Relaxed structures: Fm-3m Pt(111) on P6/mmm NbB2(10-11)

12 cells of Pt(111) on 6 of NbB2(10-11), with [01-1] along [10-1-2]; the film is strained by +2.3% and −3.6% in the plane and +1.0% along its normal. The learned potential PET-MAD placed the film on the substrate, for up to three pairs of terminations. DFT then relaxed up to 6 Å on each side of the interface, with the rest of the substrate held and the rest of the film rigid, and the same atoms of each slab alone.

The interface (B72Nb36Pt72), relaxed in r2SCAN+rVV10:
180
Lattice="0 8.5368 0 -9.2947 0 0 0 0 38.4" pbc="T T F"
B -9.293 1.913 6.938
B -6.195 1.913 6.938
B -3.097 1.913 6.938
B -7.744 6.182 6.938
B -4.646 6.182 6.938
B -1.547 6.182 6.938
Nb -7.744 0.122 7.328
Nb -4.645 0.122 7.328
Nb -1.547 0.122 7.328
B -7.745 2.544 7.344
B -4.646 2.544 7.344
B -1.548 2.544 7.344
Nb -9.293 4.39 7.328
Nb -6.194 4.39 7.328
Nb -3.096 4.39 7.328
B -6.196 6.812 7.344
B -3.097 6.812 7.344
B 0.001 6.812 7.344
B -7.745 3.641 8.967
B -4.646 3.641 8.967
B -1.548 3.641 8.967
B -9.294 7.91 8.967
B -6.196 7.91 8.967
B -3.097 7.91 8.967
Nb -9.293 1.806 9.331
Nb -6.195 1.806 9.331
Nb -3.097 1.806 9.331
Nb -7.744 6.074 9.331
Nb -4.646 6.074 9.331
Nb -1.548 6.074 9.331
B -6.196 4.215 9.659
B -3.098 4.215 9.659
B 0 4.215 9.659
B -7.745 8.483 9.659
B -4.647 8.483 9.659
B -1.549 8.483 9.659
B -7.746 1.079 11.056
B -4.647 1.079 11.056
B -1.549 1.079 11.056
B -6.196 5.347 11.056
B -3.098 5.347 11.056
B 0 5.347 11.056
Nb -7.745 3.492 11.405
Nb -4.647 3.492 11.405
Nb -1.548 3.492 11.405
Nb -6.196 7.761 11.405
Nb -3.098 7.761 11.405
Nb 0.001 7.761 11.405
B -6.196 1.624 11.755
B -3.098 1.624 11.755
B 0 1.624 11.755
B -7.746 5.892 11.755
B -4.647 5.892 11.755
B -1.549 5.892 11.755
B -6.196 2.748 13.146
B -3.098 2.748 13.146
B 0 2.748 13.146
B -7.746 7.016 13.146
B -4.647 7.016 13.146
B -1.549 7.016 13.146
Nb -7.745 0.902 13.485
Nb -4.647 0.905 13.479
Nb -1.549 0.909 13.478
Nb -6.196 5.17 13.482
Nb -3.098 5.181 13.469
Nb -0.001 5.174 13.483
B -4.645 3.313 13.85
B -1.546 3.314 13.849
B -7.748 3.314 13.853
B -6.194 7.582 13.852
B -3.098 7.585 13.851
B -0.002 7.584 13.852
B -3.094 0.191 15.234
B -0.001 0.182 15.25
B -7.746 4.448 15.249
B -1.548 4.45 15.242
B -4.645 4.45 15.239
B -6.192 0.18 15.251
Nb -6.191 2.59 15.563
Nb -3.092 2.6 15.556
Nb -0.003 2.591 15.599
Nb -7.748 6.864 15.553
Nb -4.636 6.869 15.608
Nb -1.553 6.871 15.594
B -7.742 0.742 15.93
B -4.643 0.74 15.935
B -6.194 5.005 15.929
B 0 5.005 15.937
B -1.545 0.75 15.955
B -3.098 5.013 15.95
B -7.734 1.899 17.316
B -4.639 1.883 17.323
B -6.2 6.161 17.306
B -3.094 6.194 17.335
B -0.002 6.156 17.31
B -1.543 1.89 17.401
Nb -9.269 0.048 17.625
Nb -3.091 0.046 17.594
Nb -6.219 0.058 17.644
Nb -7.724 4.33 17.631
Nb -4.654 4.287 17.608
Nb -1.557 4.297 17.618
B -6.194 2.431 18.009
B -3.109 2.402 17.986
B -7.749 6.666 17.995
B -1.505 6.703 18.038
B -9.233 2.467 18.069
B -4.719 6.725 18.066
Pt -3.242 5.907 19.515
Pt -0.884 1.702 19.833
Pt -5.62 1.747 19.935
Pt -3.232 3.152 19.921
Pt -7.851 0.242 20.001
Pt -7.927 3.119 20.03
Pt -7.891 6.064 20.002
Pt -5.482 7.399 20.022
Pt -0.986 7.437 19.972
Pt -5.65 4.558 20.068
Pt -0.853 4.607 20.135
Pt -3.268 0.384 20.182
Pt -6.289 0.317 22.327
Pt -1.658 0.352 22.349
Pt -8.629 1.719 22.316
Pt -4.007 1.818 22.34
Pt -1.649 3.149 22.298
Pt -6.332 3.166 22.345
Pt -3.97 4.62 22.251
Pt -1.678 6.037 22.284
Pt -8.646 7.436 22.321
Pt -3.965 7.415 22.341
Pt -8.619 4.605 22.376
Pt -6.294 6.031 22.351
Pt -4.709 0.346 24.604
Pt -0.075 0.33 24.607
Pt -7.039 1.756 24.606
Pt -2.396 1.775 24.602
Pt -4.719 3.202 24.6
Pt -0.071 3.168 24.604
Pt -7.042 4.609 24.622
Pt -2.398 4.605 24.567
Pt -4.712 6.033 24.608
Pt -0.073 6.025 24.6
Pt -2.389 7.439 24.599
Pt -7.039 7.455 24.608
Pt -7.807 0.338 26.863
Pt -3.159 0.338 26.863
Pt -5.483 1.761 26.863
Pt -0.836 1.761 26.863
Pt -7.807 3.183 26.863
Pt -3.159 3.183 26.863
Pt -5.483 4.606 26.863
Pt -0.836 4.606 26.863
Pt -7.807 6.029 26.863
Pt -3.159 6.029 26.863
Pt -5.483 7.452 26.863
Pt -0.836 7.452 26.863
Pt -6.239 0.337 29.131
Pt -1.591 0.337 29.131
Pt -8.562 1.76 29.131
Pt -3.915 1.76 29.131
Pt -6.239 3.183 29.131
Pt -1.591 3.183 29.131
Pt -8.562 4.606 29.131
Pt -3.915 4.606 29.131
Pt -6.239 6.029 29.131
Pt -1.591 6.029 29.131
Pt -8.562 7.452 29.131
Pt -3.915 7.452 29.131
Pt -4.677 0.34 31.439
Pt -0.029 0.34 31.439
Pt -7.001 1.763 31.439
Pt -2.353 1.763 31.439
Pt -4.677 3.186 31.439
Pt -0.029 3.186 31.439
Pt -7.001 4.608 31.439
Pt -2.353 4.608 31.439
Pt -4.677 6.031 31.439
Pt -0.029 6.031 31.439
Pt -7.001 7.454 31.439
Pt -2.353 7.454 31.439

The strained slab of Fm-3m Pt(111) alone (Pt72), relaxed in r2SCAN+rVV10:
72
Lattice="0 8.5368 0 -9.2947 0 0 0 0 25.6" pbc="T T F"
Pt -7.919 0.345 7.136
Pt -3.272 0.345 7.136
Pt -5.595 1.768 7.136
Pt -0.948 1.768 7.136
Pt -7.919 3.192 7.136
Pt -3.272 3.191 7.136
Pt -5.596 4.614 7.135
Pt -0.948 4.614 7.136
Pt -7.919 6.036 7.136
Pt -3.272 6.036 7.136
Pt -5.595 7.459 7.136
Pt -0.948 7.459 7.136
Pt -6.305 0.341 9.423
Pt -1.657 0.341 9.423
Pt -8.628 1.764 9.423
Pt -3.981 1.764 9.423
Pt -6.305 3.187 9.423
Pt -1.657 3.187 9.423
Pt -8.629 4.61 9.423
Pt -3.981 4.609 9.423
Pt -6.305 6.032 9.423
Pt -1.658 6.032 9.423
Pt -8.629 7.455 9.423
Pt -3.982 7.455 9.423
Pt -4.699 0.339 11.674
Pt -0.051 0.339 11.674
Pt -7.022 1.761 11.674
Pt -2.375 1.762 11.675
Pt -4.699 3.184 11.674
Pt -0.051 3.184 11.674
Pt -7.022 4.607 11.675
Pt -2.375 4.607 11.674
Pt -4.698 6.03 11.674
Pt -0.051 6.03 11.674
Pt -7.022 7.453 11.674
Pt -2.375 7.453 11.674
Pt -7.762 0.337 13.933
Pt -3.115 0.337 13.933
Pt -5.438 1.76 13.933
Pt -0.791 1.76 13.933
Pt -7.762 3.183 13.933
Pt -3.115 3.183 13.933
Pt -5.438 4.606 13.933
Pt -0.791 4.606 13.933
Pt -7.762 6.028 13.933
Pt -3.115 6.028 13.933
Pt -5.438 7.451 13.933
Pt -0.791 7.451 13.933
Pt -6.194 0.337 16.201
Pt -1.546 0.337 16.201
Pt -8.518 1.76 16.201
Pt -3.87 1.76 16.201
Pt -6.194 3.182 16.201
Pt -1.546 3.182 16.201
Pt -8.518 4.605 16.201
Pt -3.87 4.605 16.201
Pt -6.194 6.028 16.201
Pt -1.546 6.028 16.201
Pt -8.518 7.451 16.201
Pt -3.87 7.451 16.201
Pt -9.279 0.339 18.509
Pt -4.632 0.339 18.509
Pt -6.956 1.762 18.509
Pt -2.308 1.762 18.509
Pt -9.279 3.185 18.509
Pt -4.632 3.185 18.509
Pt -6.956 4.608 18.509
Pt -2.308 4.608 18.509
Pt -9.279 6.03 18.509
Pt -4.632 6.03 18.509
Pt -6.956 7.453 18.509
Pt -2.308 7.453 18.509
